Relaxed structures: Al0.4375Ga0.5625As/Ge0.875Sn0.125 on Ge(110)

Each layer is strained to the substrate's lattice, and an alloy is one quasirandom cell.

A superlattice of the two layers (Al14As32Ga18Ge56Sn8), relaxed in r2SCAN:
128
Lattice="7.9903 0 0 0 11.3 0 0 0 32.4958" pbc="T T T"
As 5.969 4.127 1.036
Ga 3.995 5.577 0.966
As 2.018 9.851 1.043
Al 0.006 11.276 0.998
Al 4.002 11.299 1.019
As 2.033 4.095 1.071
Al 0.011 5.46 1.131
As 5.989 9.926 1.188
As 0.018 1.323 3.046
Ga 5.983 2.697 3.034
As 3.992 6.955 3.011
Al 2.005 8.376 3.02
As 3.984 1.31 3.08
Al 2.013 2.718 3.084
As 0.009 6.959 3.061
Al 5.992 8.354 3.059
As 5.996 4.149 5.016
As 1.999 4.164 5.047
Ga 4 5.565 5.033
As 1.997 9.783 5.026
As 5.997 9.779 5.049
Ga 0 11.204 5.042
Ga 7.989 5.567 5.071
Ga 3.999 11.191 5.061
As 0.001 1.322 7.039
As 3.996 1.319 7.045
Ga 2.001 2.737 7.03
Ga 5.991 2.736 7.018
As 3.996 6.974 7.038
Al 1.997 8.386 7.031
Ga 5.993 8.383 7.05
As 0.001 6.975 7.064
As 1.996 4.146 9.029
As 5.995 4.144 9.024
Ga 3.998 5.556 9.037
Al 7.99 5.556 9.048
As 1.998 9.802 9.024
As 5.993 9.804 9.039
Al 3.997 11.211 9.046
Al 7.989 11.213 9.042
As 0.001 1.329 11.043
As 3.994 1.327 11.044
Al 2 2.737 11.023
Ga 5.99 2.737 11.029
As 3.996 6.978 11.042
As 7.988 6.978 11.04
Al 1.997 8.386 11.018
Al 5.993 8.387 11.028
As 1.998 4.149 13.006
As 5.991 4.14 13.03
Ga 7.987 5.549 13.032
Ga 3.997 5.554 13.043
As 1.998 9.804 13.005
As 5.991 9.804 13.017
Ga 3.996 11.217 13.048
Ga 7.988 11.217 13.051
As 0.005 1.369 15.04
As 3.986 1.368 15.032
As 3.995 7.016 15.027
As 7.986 7.015 14.998
Al 1.993 8.439 15.027
Ga 5.992 8.441 15.047
Ga 1.996 2.816 15.054
Ga 5.99 2.788 15.077
Ge 1.993 4.295 16.983
Ge 5.991 4.268 17.013
Ge 1.989 9.906 16.998
Ge 5.993 9.903 16.979
Ge 7.975 0.013 17.096
Ge 4.009 5.679 17.094
Ge 7.97 5.687 17.055
Ge 4.002 11.296 17.072
Ge 2.002 2.842 18.925
Ge 4.018 1.511 18.996
Ge 7.958 1.519 19.042
Ge 7.95 7.163 19.011
Ge 1.995 8.508 18.998
Ge 5.985 8.626 19.044
Ge 5.976 2.955 19.065
Ge 4.025 7.158 19.07
Ge 7.915 5.713 20.969
Ge 5.972 10.107 21.004
Ge 7.931 0.214 21.118
Ge 4.046 0.25 21.083
Sn 2.011 4.237 21.086
Ge 5.963 4.302 21.129
Ge 4.05 5.802 21.126
Sn 2.012 9.978 21.133
Ge 4.022 1.506 23.213
Ge 7.957 1.499 23.224
Ge 5.992 2.957 23.219
Sn 0.052 7.047 23.173
Ge 3.963 7.076 23.223
Sn 5.924 8.706 23.176
Ge 1.992 2.862 23.29
Ge 2.088 8.571 23.298
Ge 4.002 0.126 25.268
Ge 7.989 0.108 25.265
Ge 2.012 4.285 25.29
Ge 5.976 4.293 25.278
Ge 7.98 5.642 25.332
Ge 4.004 5.715 25.264
Ge 2.015 9.988 25.279
Ge 5.984 10.061 25.352
Ge 2.013 2.852 27.237
Ge 1.999 8.508 27.232
Ge 4.006 1.517 27.264
Ge 7.978 1.525 27.271
Ge 5.972 2.933 27.304
Ge 4.023 7.15 27.273
Ge 7.958 7.153 27.251
Ge 5.988 8.613 27.3
Ge 7.908 5.764 29.244
Ge 4.053 0.239 29.325
Ge 7.932 0.215 29.338
Ge 5.978 10.097 29.27
Sn 2.006 4.29 29.37
Ge 5.971 4.327 29.352
Ge 4.061 5.832 29.353
Sn 2.012 9.978 29.376
Ge 5.995 2.891 31.392
Sn 5.942 8.649 31.423
Ge 4.04 1.423 31.476
Ge 7.947 1.42 31.475
Ge 1.997 2.77 31.49
Sn 0.044 6.956 31.519
Ge 3.975 7.02 31.492
Ge 2.078 8.492 31.5
